Relaxed surfaces of PdPt6Cu (Fm-3m)

Miller indices refer to the conventional cell with roughly a = 7.9 Å. A slab's termination, or an adsorbate's site, needn't be the most stable one. Unless it was free, the lattice is the bulk crystal's, which may come from another functional.

A (111) slab (3 Cu, 3 Pd and 18 Pt atoms), relaxed in r2SCAN with the first 8 atoms held:
24
Lattice="5.5102 0 0 -2.7551 4.772 0 0 0 25.5276" pbc="T T F"
Pt 0 1.591 11.639
Cu 2.755 1.591 11.639
Pt -1.378 3.977 11.639
Pt 1.378 3.977 11.639
Pt 1.378 0.795 13.889
Pt 4.133 0.795 13.889
Pd 0 3.181 13.889
Pt 2.755 3.181 13.889
Pt 1.376 0.795 7.143
Pt 4.134 0.795 7.143
Pt 2.755 3.183 7.143
Cu 0 3.181 7.165
Pd 0 0 9.388
Pt 2.755 0 9.409
Pt -1.378 2.386 9.409
Pt 1.378 2.386 9.409
Cu 0 0 16.121
Pt 2.755 0.008 16.125
Pt 1.385 2.382 16.125
Pt 4.126 2.382 16.125
Pt 0 1.57 18.335
Pt -1.395 3.987 18.335
Pt 1.395 3.987 18.335
Pd 2.755 1.591 18.494

A (110) slab (4 Cu, 4 Pd and 24 Pt atoms), relaxed in r2SCAN:
32
Lattice="5.5102 0 0 0 7.7926 0 0 0 25.3004" pbc="T T F"
Pt 1.363 2.003 7.386
Pt 4.147 2.003 7.386
Pd 0 7.705 8.405
Cu 0 3.934 8.544
Pt 2.755 3.942 8.534
Pt 2.755 7.775 8.57
Pt 1.377 5.837 9.777
Pt 4.133 5.837 9.777
Pt 1.374 1.921 10.006
Pt 4.137 1.921 10.006
Pt 0 7.743 11.248
Pt 0 3.92 11.275
Pd 2.755 3.942 11.28
Cu 2.755 7.738 11.284
Pt 1.372 5.852 12.632
Pt 4.138 5.852 12.632
Pt 1.383 1.956 12.669
Pt 4.127 1.956 12.669
Pd 0 0.046 14.021
Pt 2.755 0.023 14.025
Cu 0 3.841 14.017
Pt 2.755 3.847 14.053
Pt 1.381 5.818 15.294
Pt 4.129 5.818 15.294
Pt 1.378 1.94 15.523
Pt 4.132 1.94 15.523
Pt 0 3.879 16.731
Pt 0 0.046 16.767
Cu 2.755 0.038 16.756
Pd 2.755 3.809 16.895
Pt 1.392 5.899 17.915
Pt 4.118 5.899 17.915

A (331) slab (6 Cu, 6 Pd and 36 Pt atoms), relaxed in r2SCAN with the first 24 atoms held:
48
Lattice="5.5102 0 0 2.7551 12.0092 0 0 0 25.9003" pbc="T T F"
Pd 2.755 4.424 10.715
Pt 5.51 4.424 10.715
Pt 4.133 10.429 10.715
Pt 6.888 10.429 10.715
Cu 2.755 0.632 11.609
Pt 5.51 0.632 11.609
Pt 4.133 6.637 11.609
Pt 6.888 6.637 11.609
Pt 1.378 2.844 12.503
Pt 4.133 2.844 12.503
Pt 2.755 8.849 12.503
Pd 5.51 8.849 12.503
Pt 2.755 5.057 13.397
Cu 5.51 5.057 13.397
Pt 4.133 11.061 13.397
Pt 6.888 11.061 13.397
Pt 2.755 1.264 14.291
Pd 5.51 1.264 14.291
Pt 4.133 7.269 14.291
Pt 6.888 7.269 14.291
Pt 1.378 3.476 15.185
Pt 4.133 3.476 15.185
Cu 2.755 9.481 15.185
Pt 5.51 9.481 15.185
Pt 1.36 1.762 7.384
Pt 4.145 1.763 7.385
Pt 2.752 3.965 8.051
Cu 5.508 3.951 8.072
Pt 4.126 6.082 8.94
Pt 6.891 6.082 8.94
Pd 2.754 11.913 8.875
Pt 2.754 0.007 9.016
Cu 2.754 8.238 9.83
Pt 5.509 8.243 9.815
Pt 1.372 2.226 9.918
Pt 4.138 2.226 9.919
Pt 5.51 5.673 16.048
Pt 4.137 11.649 15.994
Pt 6.884 11.649 15.994
Pd 2.755 5.629 16.182
Cu 2.756 1.939 16.917
Pt 5.511 1.954 16.929
Pt 4.118 7.866 16.942
Pt 6.904 7.866 16.941
Pt 2.756 10.012 17.785
Pd 5.511 9.975 17.946
Pt 1.394 0.282 18.497
Pt 4.118 0.281 18.497

A (211) slab (7 Cu, 7 Pd and 42 Pt atoms), relaxed in r2SCAN with the first 24 atoms held:
56
Lattice="5.5102 0 0 0 13.4972 0 0 0 24.6193" pbc="T T F"
Pd 0 4.499 10.321
Pt 2.755 4.499 10.321
Cu 0 11.248 10.321
Pt 2.755 11.248 10.321
Pt 1.378 2.25 11.117
Pt 4.133 2.25 11.117
Pt 1.378 8.998 11.117
Pt 4.133 8.998 11.117
Pt 0 0 11.912
Pd 2.755 0 11.912
Pt 0 6.749 11.912
Cu 2.755 6.749 11.912
Pt 1.378 4.499 12.707
Pt 4.133 4.499 12.707
Pt 1.378 11.248 12.707
Pt 4.133 11.248 12.707
Cu 0 2.25 13.503
Pt 2.755 2.25 13.503
Pd 0 8.998 13.503
Pt 2.755 8.998 13.503
Pt 1.378 0 14.298
Pt 4.133 0 14.298
Pt 1.378 6.749 14.298
Pt 4.133 6.749 14.298
Pd 0 13.439 7.185
Pt 2.755 6.523 7.299
Pt 2.755 13.348 7.29
Cu 0 6.539 7.412
Pt 1.384 4.359 7.935
Pt 4.126 4.359 7.935
Pt 1.348 11.188 7.986
Pt 4.162 11.188 7.986
Pd 2.755 8.96 8.526
Pt 0 2.238 8.648
Cu 2.755 2.192 8.6
Pt 0 9.015 8.672
Pt 1.369 0.031 9.568
Pt 4.141 0.031 9.568
Pt 1.388 6.789 9.589
Pt 4.123 6.789 9.589
Pt 0 4.459 15.027
Pt 0 11.232 15.024
Cu 2.755 11.205 15.017
Pd 2.755 4.47 15.056
Pt 1.371 2.249 15.965
Pt 4.139 2.249 15.965
Pt 1.38 8.983 15.984
Pt 4.131 8.983 15.984
Pt 2.755 0.028 16.654
Cu 0 6.815 16.675
Pt 2.755 6.798 16.677
Pd 0 0.071 16.789
Pt 1.346 4.639 17.333
Pt 4.164 4.639 17.333
Pt 1.4 11.314 17.265
Pt 4.11 11.314 17.265
